Relaxed surfaces of Sr7Mn4O15 (P21/c)

Miller indices refer to the conventional cell with roughly a = 6.8 Å, b = 9.6 Å, c = 10.4 Å, beta = 91.9°. A slab's termination, or an adsorbate's site, needn't be the most stable one. Unless it was free, the lattice is the bulk crystal's, which may come from another functional.

A (010) slab (16 Mn, 60 O and 28 Sr atoms), relaxed in r2SCAN+U with the first 58 atoms held:
104
Lattice="6.8208 0 0 0.3347 10.3723 0 0 0 34.6333" pbc="T T F"
O 2.443 3.903 12.337
O 0 0 12.515
Sr 4.679 1.739 12.489
Sr 0.167 5.186 12.515
Sr 2.477 8.633 12.54
O 4.713 6.469 12.692
O 4.817 9.171 13.302
O 7.025 7.818 13.485
Sr 1.084 2.044 13.956
Mn 5.163 7.481 14.145
Mn 6.614 9.604 14.114
O 5.717 3.503 14.204
Sr 3.579 4.828 14.305
O 5.6 0.861 14.677
O 3.318 2.2 14.948
O 3.485 7.386 14.896
O 1.43 9.875 14.874
O 1.263 4.689 14.97
O 5.767 6.047 15.166
Sr 3.746 10.015 15.539
O 5.884 8.689 15.64
Mn 4.996 2.295 15.699
Mn 6.447 4.418 15.73
Sr 1.252 7.23 15.888
O 6.858 2.632 16.358
O 4.649 3.985 16.542
O 4.546 1.283 17.151
Sr 0 0 17.329
Sr 2.309 3.447 17.304
O 0.167 5.186 17.329
Sr 4.846 6.926 17.354
O 2.61 9.089 17.507
O 2.506 6.387 18.117
O 0.298 7.741 18.3
Sr 5.904 3.142 18.771
Mn 0.709 5.955 18.928
O 1.271 1.684 19.019
Mn 2.16 8.078 18.959
Sr 3.41 0.358 19.119
O 1.388 4.325 19.492
O 5.893 5.683 19.688
O 3.838 8.172 19.711
O 5.726 0.497 19.785
O 3.671 2.986 19.762
O 1.556 9.511 19.981
Sr 3.577 5.544 20.354
Mn 0.541 0.768 20.545
Mn 1.993 2.891 20.514
O 1.438 6.87 20.454
Sr 6.071 8.329 20.702
O 0.13 2.555 21.173
O 2.339 1.201 21.356
O 2.443 3.903 21.966
O 0 0 22.144
Sr 4.679 1.739 22.119
Sr 0.167 5.186 22.144
Sr 2.477 8.633 22.169
O 4.713 6.469 22.322
O 6.643 5.206 7.79
O 2.79 9.119 7.919
Sr 4.879 6.923 8.003
Sr 0.662 10.097 8.062
O 2.542 6.388 8.541
O 0.299 7.793 8.658
Mn 0.696 5.938 9.188
Sr 6.067 3.297 9.287
Mn 2.232 8.016 9.342
O 1.264 1.679 9.394
Sr 3.397 0.359 9.542
O 1.361 4.364 9.934
O 5.752 0.509 10.013
O 5.903 5.762 10.14
O 3.899 8.162 10.109
O 3.766 2.937 10.219
O 1.583 9.552 10.308
Sr 3.541 5.516 10.748
Mn 2.032 2.917 10.843
O 1.505 6.944 10.834
Mn 0.555 0.791 10.923
Sr 6.113 8.275 11.112
O 0.127 2.555 11.545
O 2.326 1.194 11.714
O 4.838 9.155 22.952
O 7.043 7.771 23.081
Sr 1.099 1.87 23.556
O 5.923 3.545 23.759
Mn 5.159 7.459 23.807
Mn 6.645 9.573 23.756
Sr 3.61 4.853 23.991
O 5.62 0.818 24.323
O 1.541 9.756 24.433
O 3.375 2.193 24.509
O 3.442 7.388 24.488
O 5.885 6.003 24.781
O 1.397 4.812 25.246
O 5.916 8.623 25.188
Sr 3.876 9.931 25.238
Mn 6.429 4.332 25.308
Sr 1.152 7.319 25.338
Mn 5.048 2.187 25.443
O 6.888 2.645 25.99
O 4.716 3.941 26.062
Sr 2.429 2.992 26.66
O 4.255 1.352 26.785
